Relaxed crystal structures

BiNbSbSe6 (P3m1), relaxed in r2SCAN+rVV10:
{"group": "P3m1", "cell": {"a": 3.737, "c": 19.084}, "sites": [["Bi", "1a", 0, 0, 0], ["Nb", "1a", 0, 0, 0.3345], ["Sb", "1b", "1/3", "2/3", 0.6645], ["Se", "1a", 0, 0, 0.5759], ["Se", "1b", "1/3", "2/3", 0.2512], ["Se", "1b", "1/3", "2/3", 0.4182], ["Se", "1b", "1/3", "2/3", 0.9043], ["Se", "1c", "2/3", "1/3", 0.0951], ["Se", "1c", "2/3", "1/3", 0.7532]]}

BiNbSbSe6 (P1), relaxed in r2SCAN+rVV10:
{"group": "P1", "cell": {"a": 7.017, "b": 11.201, "c": 25.505, "alpha": 78.49, "beta": 87.86, "gamma": 72.05}, "sites": [["Nb", "1a", 0.025, 0, 0.0544], ["Nb", "1a", 0.5241, 0.0019, 0.0524], ["Nb", "1a", 0.7743, 0.5012, 0.0541], ["Nb", "1a", 0.2758, 0.4993, 0.0528], ["Nb", "1a", 0.1155, 0.3094, 0.9298], ["Nb", "1a", 0.6555, 0.3096, 0.9301], ["Nb", "1a", 0.8872, 0.8085, 0.9312], ["Nb", "1a", 0.3924, 0.8088, 0.9303], ["Se", "1a", 0.2641, 0.038, 0.9734], ["Se", "1a", 0.7703, 0.038, 0.9737], ["Se", "1a", 0.0152, 0.5387, 0.9737], ["Se", "1a", 0.5187, 0.539, 0.9735], ["Se", "1a", 0.8946, 0.271, 0.0116], ["Se", "1a", 0.3942, 0.2718, 0.007], ["Se", "1a", 0.6464, 0.7706, 0.0104], ["Se", "1a", 0.1473, 0.7717, 0.0097], ["Se", "1a", 0.2224, 0.093, 0.1137], ["Se", "1a", 0.7184, 0.093, 0.1136], ["Se", "1a", 0.8382, 0.8517, 0.1136], ["Se", "1a", 0.3426, 0.8518, 0.1137], ["Se", "1a", 0.0903, 0.3513, 0.1139], ["Se", "1a", 0.5905, 0.3511, 0.1137], ["Se", "1a", 0.9741, 0.5924, 0.1137], ["Se", "1a", 0.4686, 0.5923, 0.1139], ["Se", "1a", 0.9406, 0.2123, 0.8677], ["Se", "1a", 0.4357, 0.2268, 0.8698], ["Se", "1a", 0.8151, 0.4698, 0.867], ["Se", "1a", 0.323, 0.4495, 0.8718], ["Se", "1a", 0.6977, 0.7135, 0.8688], ["Se", "1a", 0.1896, 0.7229, 0.8693], ["Se", "1a", 0.575, 0.959, 0.8719], ["Se", "1a", 0.0759, 0.9535, 0.8664], ["Se", "1a", -0.0591, 0.1165, 0.2381], ["Se", "1a", 0.3413, 0.3172, 0.2389], ["Se", "1a", 0.7426, 0.5141, 0.2387], ["Se", "1a", 0.1391, 0.7174, 0.2378], ["Se", "1a", 0.5402, 0.9165, 0.2386], ["Bi", "1a", 0.2853, 0.0847, 0.3011], ["Bi", "1a", 0.6831, 0.2888, 0.2999], ["Bi", "1a", 0.0835, 0.4859, 0.3001], ["Bi", "1a", 0.4835, 0.6883, 0.3014], ["Bi", "1a", 0.8867, 0.8868, 0.2984], ["Se", "1a", 0.6314, 0.0495, 0.3786], ["Se", "1a", 0.0356, 0.2526, 0.3776], ["Se", "1a", 0.4369, 0.4477, 0.3781], ["Se", "1a", 0.8293, 0.65, 0.3772], ["Se", "1a", 0.2392, 0.8492, 0.376], ["Sb", "1a", -0.0138, 0.0092, 0.455], ["Bi", "1a", 0.386, 0.2157, 0.452], ["Sb", "1a", 1.1805, 0.6145, 0.4547], ["Bi", "1a", -0.2123, 0.411, 0.4518], ["Bi", "1a", 0.5805, 0.8165, 0.4512], ["Se", "1a", 0.3153, -0.0158, 0.5142], ["Se", "1a", 0.7428, 0.1727, 0.5129], ["Se", "1a", 0.1286, 0.3963, 0.515], ["Se", "1a", 0.5103, 0.5842, 0.5125], ["Se", "1a", 0.938, 0.7863, 0.514], ["Se", "1a", 0.0492, 0.0538, 0.6522], ["Se", "1a", 0.0745, 0.3439, 0.7211], ["Se", "1a", 1.0735, 0.6938, 0.7144], ["Sb", "1a", 0.7894, 0.2291, 0.7304], ["Sb", "1a", 0.81, 0.5647, 0.7287], ["Sb", "1a", 0.7399, 0.9045, 0.7291], ["Sb", "1a", 0.3183, 0.1815, 0.6459], ["Sb", "1a", 0.4212, 0.5115, 0.6424], ["Sb", "1a", 0.3314, 0.8395, 0.6487], ["Se", "1a", 0.4299, 0.1127, 0.7448], ["Se", "1a", 0.4966, 0.4373, 0.7452], ["Se", "1a", 0.4658, 0.7835, 0.7481], ["Se", "1a", 0.6763, 0.2946, 0.6287], ["Se", "1a", 0.7052, 0.6224, 0.627], ["Se", "1a", 0.6181, 0.9647, 0.6272]]}

NbSe3 (P21/m), no spin, relaxed in r2SCAN+rVV10:
{"group": "P2_1/m", "cell": {"a": 5.293, "b": 3.478, "c": 9.373, "beta": 97.9}, "sites": [["Nb", "2e", 0.2096, 0.25, 0.3336], ["Se", "2e", 0.0727, 0.25, 0.8299], ["Se", "2e", 0.5885, 0.25, 0.831], ["Se", "2e", 0.7382, 0.25, 0.4514]]}

BiNbSbSe6 (C2), relaxed in r2SCAN+rVV10:
{"group": "C2", "cell": {"a": 6.938, "b": 12.167, "c": 34.429, "beta": 87.63}, "sites": [["Nb", "2a", 0, 0, 0], ["Nb", "2a", 0, 0.4999, 0], ["Nb", "4c", 0.2499, 0.2484, 0], ["Se", "4c", -0.0106, 0.1652, 0.0487], ["Se", "4c", 0.491, 0.1651, 0.0486], ["Se", "4c", 0.2401, 0.4144, 0.048], ["Se", "4c", 0.7399, 0.4159, 0.0479], ["Se", "4c", 0.7411, 0.3348, 0.1448], ["Se", "4c", 0.7387, 0.6702, 0.1445], ["Se", "4c", 0.7403, 1.0049, 0.1446], ["Bi", "4c", 0.3955, 0.3364, 0.1912], ["Bi", "4c", 0.3958, 0.6707, 0.1921], ["Bi", "4c", 0.397, 1.0039, 0.1912], ["Se", "4c", 0.0501, 0.3362, 0.2492], ["Se", "4c", 0.0467, 0.6704, 0.2493], ["Se", "4c", 0.049, 1.0037, 0.2501], ["Sb", "4c", 0.7046, 0.3384, 0.3037], ["Sb", "4c", 0.7002, 0.6708, 0.3039], ["Sb", "4c", 0.7039, 1.0056, 0.3042], ["Se", "4c", 0.3651, 0.3385, 0.3482], ["Se", "4c", 0.3561, 0.6695, 0.3484], ["Se", "4c", 0.3566, 1.0041, 0.3495], ["Nb", "2b", 0, 0.1531, 0.5], ["Nb", "2b", 0, 0.9049, 0.5], ["Se", "4c", 0.2899, 0.0276, 0.5187], ["Se", "4c", 0.0251, 0.0286, 0.5623], ["Se", "4c", 0.2263, 0.2884, 0.5453], ["Se", "4c", 0.211, 0.7502, 0.5469], ["Se", "4c", 0.9466, 0.3473, 0.5831]]}

NbSe3 (P21/m), no spin, relaxed in r2SCAN+rVV10:
{"group": "P2_1/m", "cell": {"a": 7.451, "b": 3.439, "c": 7.121, "beta": 100.55}, "sites": [["Nb", "2e", 0.259, 0.25, 0.1149], ["Se", "2e", 0.2137, 0.75, 0.3761], ["Se", "2e", 0.5253, 0.75, 0.1925], ["Se", "2e", 0.104, 0.75, 0.8498]]}

BiNbSbSe6 (P1), relaxed in r2SCAN+rVV10:
{"group": "P1", "cell": {"a": 7.022, "b": 11.127, "c": 26.063, "alpha": 92.98, "beta": 91.96, "gamma": 71.53}, "sites": [["Nb", "1a", 0.01, 0, 0.0594], ["Nb", "1a", 0.5081, -0.0004, 0.0587], ["Nb", "1a", 0.7593, 0.5002, 0.0588], ["Nb", "1a", 0.2595, 0.4988, 0.0589], ["Nb", "1a", 0.1212, 0.237, 0.9406], ["Nb", "1a", 0.63, 0.2381, 0.9411], ["Nb", "1a", 0.8701, 0.736, 0.9411], ["Nb", "1a", 0.3811, 0.7367, 0.9406], ["Se", "1a", 0.2526, -0.0084, 0.9823], ["Se", "1a", 0.7543, -0.0083, 0.9827], ["Se", "1a", 0.0045, 0.4909, 0.9823], ["Se", "1a", 0.5032, 0.4914, 0.9824], ["Se", "1a", 0.8815, 0.2462, 0.0175], ["Se", "1a", 0.3812, 0.2446, 0.0165], ["Se", "1a", 0.6308, 0.7449, 0.0179], ["Se", "1a", 0.1311, 0.7453, 0.0164], ["Se", "1a", 0.2035, 0.1275, 0.1174], ["Se", "1a", 0.702, 0.1262, 0.1174], ["Se", "1a", 0.823, 0.8857, 0.1175], ["Se", "1a", 0.3249, 0.8845, 0.1174], ["Se", "1a", 0.0731, 0.3849, 0.1175], ["Se", "1a", 0.5753, 0.3853, 0.1172], ["Se", "1a", 0.9546, 0.6268, 0.1172], ["Se", "1a", 0.4513, 0.6266, 0.1175], ["Se", "1a", 0.9312, 0.1083, 0.8827], ["Se", "1a", 0.4322, 0.114, 0.8811], ["Se", "1a", 0.8087, 0.3558, 0.8806], ["Se", "1a", 0.3139, 0.3454, 0.881], ["Se", "1a", 0.6861, 0.6021, 0.8834], ["Se", "1a", 0.1785, 0.6156, 0.881], ["Se", "1a", 0.5598, 0.855, 0.8839], ["Se", "1a", 0.0611, 0.8457, 0.881], ["Se", "1a", 0.5229, 0.0118, 0.2379], ["Se", "1a", 0.9257, 0.2111, 0.2372], ["Se", "1a", 0.3272, 0.408, 0.2374], ["Se", "1a", 0.7259, 0.6138, 0.2376], ["Se", "1a", 0.1271, 0.8097, 0.2372], ["Bi", "1a", 0.8674, 0.0191, 0.2976], ["Bi", "1a", 0.2666, 0.2184, 0.2964], ["Bi", "1a", 0.6674, 0.4164, 0.2985], ["Bi", "1a", 1.0646, 0.6181, 0.2972], ["Bi", "1a", 0.4664, 0.8171, 0.2967], ["Se", "1a", 0.2079, 0.0265, 0.3714], ["Se", "1a", 0.6152, 0.2291, 0.3702], ["Se", "1a", 1.0063, 0.428, 0.3727], ["Se", "1a", 0.4163, 0.6238, 0.3734], ["Se", "1a", 0.8185, 0.8189, 0.3709], ["Sb", "1a", 0.5581, 0.0346, 0.4448], ["Bi", "1a", 0.9529, 0.233, 0.4437], ["Sb", "1a", 0.3637, 0.436, 0.446], ["Bi", "1a", 0.7606, 0.634, 0.4454], ["Bi", "1a", 0.1555, 0.8358, 0.4437], ["Se", "1a", 0.8833, 0.0389, 0.5038], ["Se", "1a", 0.3172, 0.2302, 0.5014], ["Se", "1a", 0.684, 0.4381, 0.5041], ["Se", "1a", 1.1154, 0.6348, 0.5041], ["Se", "1a", 0.4962, 0.8577, 0.503], ["Se", "1a", 0.0707, 0.7015, 0.7162], ["Sb", "1a", 0.3867, 0.8535, 0.6957], ["Sb", "1a", 0.8712, 0.5154, 0.6755], ["Se", "1a", 0.66, -0.0253, 0.696], ["Se", "1a", 0.579, 0.3969, 0.6653], ["Sb", "1a", 0.9509, 0.1625, 0.7345], ["Sb", "1a", 0.3132, 0.2214, 0.6382], ["Se", "1a", 0.2024, 0.3009, 0.7329], ["Se", "1a", 0.041, 0.0921, 0.6398], ["Sb", "1a", 0.4039, 0.5218, 0.7453], ["Sb", "1a", 0.898, 0.8213, 0.6303], ["Se", "1a", 0.6028, 0.6844, 0.7597], ["Se", "1a", 0.6664, 0.6861, 0.6088], ["Se", "1a", 0.2189, -0.0191, 0.7779], ["Se", "1a", 0.075, 0.4152, 0.594]]}

BiNbSbSe6 (P21/m), relaxed in r2SCAN+rVV10:
{"group": "P2_1/m", "cell": {"a": 14.149, "b": 3.863, "c": 9.522, "beta": 82.92}, "sites": [["Nb", "2e", 0.0881, 0.25, 0.1389], ["Se", "2e", 0.0884, 0.75, 0.9432], ["Se", "2e", 1.002, 0.75, 0.3168], ["Se", "2e", 0.1655, 0.75, 0.3], ["Se", "2e", 0.2795, 0.25, 0.0335], ["Bi", "2e", 0.2936, 0.75, 0.8231], ["Se", "2e", 0.3885, 0.25, 0.5699], ["Sb", "2e", 0.4498, 0.75, 0.33], ["Se", "2e", 0.5127, 0.25, 0.1403]]}

BiNbSbSe6 (P-1), relaxed in r2SCAN+rVV10:
{"group": "P-1", "cell": {"a": 14.212, "b": 7.541, "c": 9.665, "alpha": 89.99, "beta": 82.72, "gamma": 90.09}, "sites": [["Nb", "2i", 0.0867, 0.1522, 0.1338], ["Nb", "2i", 0.0887, 0.5958, 0.1408], ["Se", "2i", 0.0901, 0.3833, 0.9293], ["Se", "2i", 0.0869, 0.8671, 0.9562], ["Se", "2i", -0.001, 0.3713, 0.3268], ["Se", "2i", 0.0032, 0.8781, 0.3045], ["Se", "2i", 0.1617, 0.3689, 0.3157], ["Se", "2i", 0.1653, 0.8751, 0.2815], ["Se", "2i", 0.278, 0.1347, 0.0338], ["Se", "2i", 0.2809, 0.6142, 0.0386], ["Bi", "2i", 0.3007, 0.3766, 0.8163], ["Bi", "2i", 0.2876, 0.8722, 0.8365], ["Se", "2i", 0.3885, 0.122, 0.5738], ["Se", "2i", 0.3902, 0.6274, 0.5695], ["Sb", "2i", 0.4478, 0.3723, 0.3359], ["Sb", "2i", 0.4507, 0.8782, 0.3273], ["Se", "2i", 0.5139, 0.1275, 0.14], ["Se", "2i", 0.5102, 0.6231, 0.1418]]}

NbSe3 (P21/m), no spin, relaxed in r2SCAN+rVV10:
{"group": "P2_1/m", "cell": {"a": 10.51, "b": 3.488, "c": 10.024, "beta": 71.77}, "sites": [["Nb", "2e", 0.0694, 0.25, 0.1726], ["Se", "2e", 0.13, 0.75, 0.9603], ["Se", "2e", 0.8925, 0.75, 0.308], ["Se", "2e", 0.1714, 0.75, 0.3127], ["Nb", "2e", 0.4466, 0.75, 0.2064], ["Se", "2e", 0.3608, 0.25, 0.055], ["Se", "2e", 0.3881, 0.25, 0.4126], ["Se", "2e", 0.6172, 0.25, 0.2536]]}

BiNbSbSe6 (P1), relaxed in r2SCAN+rVV10:
{"group": "P1", "cell": {"a": 7.106, "b": 7.048, "c": 16.763, "alpha": 81.54, "beta": 94.12, "gamma": 119.73}, "sites": [["Nb", "1a", 0.5, 0, 0], ["Nb", "1a", 0.0278, 0.5163, -0.0001], ["Nb", "1a", 0.5, 0.5048, 0], ["Se", "1a", 0.1585, 0.0816, 0], ["Se", "1a", 0.1847, 0.3275, 0.1053], ["Se", "1a", 0.6857, 0.3109, 0.0982], ["Se", "1a", 0.185, 0.7885, 0.1054], ["Se", "1a", 0.6744, 0.8073, 0.0918], ["Se", "1a", 0.186, 0.402, 0.8945], ["Se", "1a", 0.6863, 0.3799, 0.9017], ["Se", "1a", 0.1857, 0.8623, 0.8945], ["Se", "1a", 0.6757, 0.8724, 0.9084], ["Se", "1a", 0.3311, 0.0716, 0.2916], ["Se", "1a", 0.6612, 0.7369, 0.2912], ["Se", "1a", -0.0028, 0.4037, 0.2918], ["Bi", "1a", 0.6627, 0.0386, 0.387], ["Bi", "1a", -0.0036, 0.7057, 0.387], ["Bi", "1a", 0.3294, 0.3707, 0.3877], ["Se", "1a", -0.0035, -0.0007, 0.5053], ["Se", "1a", 0.3268, 0.6633, 0.5056], ["Se", "1a", 0.6644, 0.3325, 0.5053], ["Sb", "1a", 0.3283, -0.039, 0.6172], ["Sb", "1a", 0.6611, 0.6268, 0.6179], ["Sb", "1a", -0.0035, 0.2952, 0.6171], ["Se", "1a", 0.6584, -0.0732, 0.7087], ["Se", "1a", -0.0036, 0.5978, 0.7082], ["Se", "1a", 0.3303, 0.2638, 0.7083]]}

BiNbSbSe6 (P-1), relaxed in r2SCAN+rVV10:
{"group": "P-1", "cell": {"a": 7.105, "b": 28.581, "c": 9.74, "alpha": 91.3, "beta": 96.33, "gamma": 87.78}, "sites": [["Nb", "2i", 0.1648, 0.9471, 0.1271], ["Nb", "2i", 0.6386, 0.947, 0.1301], ["Nb", "2i", 0.1484, 0.1281, 0.2141], ["Nb", "2i", 0.6153, 0.1289, 0.2211], ["Se", "2i", 0.3723, 0.9583, 0.9239], ["Se", "2i", 0.8706, 0.958, 0.9326], ["Se", "2i", 0.3587, 0.1356, 1.0119], ["Se", "2i", 0.849, 0.1354, 1.0226], ["Se", "2i", 0.4287, 0.8934, 0.2628], ["Se", "2i", 0.9298, 0.8973, 0.2638], ["Se", "2i", 0.4236, -0.0214, 0.3202], ["Se", "2i", 0.9245, -0.0222, 0.3087], ["Se", "2i", 0.4116, 0.074, 0.3521], ["Se", "2i", 0.9147, 0.0846, 0.368], ["Se", "2i", 0.3946, 0.1708, 0.4], ["Se", "2i", 0.8962, 0.1661, 0.3814], ["Se", "2i", 0.0919, 0.2228, 0.1339], ["Se", "2i", 0.6394, 0.23, 0.1752], ["Sb", "2i", 0.3675, 0.2589, 0.3062], ["Sb", "2i", 1.1164, 0.2145, 0.8601], ["Se", "2i", 0.424, 0.2351, 0.7646], ["Se", "2i", 0.6732, 0.347, 0.4366], ["Sb", "2i", 0.9552, 0.3405, 0.2896], ["Se", "2i", 0.2985, 0.3285, 0.0865], ["Sb", "2i", 0.5862, 0.2998, 0.9265], ["Se", "2i", 0.9172, 0.2893, 0.7608], ["Se", "2i", 0.1474, 0.4111, 0.4078], ["Bi", "2i", 0.4633, 0.4051, 0.2523], ["Se", "2i", 0.7953, 0.3887, 0.076], ["Bi", "2i", 0.088, 0.3743, 0.8604], ["Se", "2i", 0.4247, 0.3621, 0.7266], ["Se", "2i", 0.6369, 0.4953, 0.3682], ["Bi", "2i", 0.9506, 0.4816, 0.2139], ["Se", "2i", 0.2492, 0.4642, 0.0124], ["Bi", "2i", 0.5673, 0.4497, 0.8247], ["Se", "2i", 0.8708, 0.4403, 0.6639]]}

BiNbSbSe6 (P-1), relaxed in r2SCAN+rVV10:
{"group": "P-1", "cell": {"a": 7.11, "b": 7.291, "c": 10.224, "alpha": 73.85, "beta": 88.18, "gamma": 69.39}, "sites": [["Bi", "2i", 0.0153, 0.2784, 0.4332], ["Nb", "2i", 0.0167, 0.9458, 0.1487], ["Sb", "2i", 0.4919, 0.1818, 0.6034], ["Se", "2i", 0.1251, 0.6719, 0.0101], ["Se", "2i", 0.2108, 0.8934, 0.657], ["Se", "2i", 0.2108, 0.3168, 0.765], ["Se", "2i", 0.2572, 0.1376, 0.2203], ["Se", "2i", 0.2775, 0.6272, 0.3578], ["Se", "2i", 0.3287, 0.8588, 0.9998]]}

BiNbSbSe6 (P-1), relaxed in r2SCAN:
{"group": "P-1", "cell": {"a": 7.184, "b": 7.439, "c": 10.295, "alpha": 73.27, "beta": 88.1, "gamma": 69.8}, "sites": [["Bi", "2i", 0.0149, 0.2742, 0.4334], ["Nb", "2i", 0.017, 0.9461, 0.1488], ["Sb", "2i", 0.4944, 0.1809, 0.6044], ["Se", "2i", 0.1192, 0.6791, 0.012], ["Se", "2i", 0.2055, 0.8994, 0.656], ["Se", "2i", 0.2112, 0.3142, 0.7605], ["Se", "2i", 0.257, 0.1329, 0.2206], ["Se", "2i", 0.2725, 0.6334, 0.3599], ["Se", "2i", 0.3232, 0.8614, 0.9997]]}
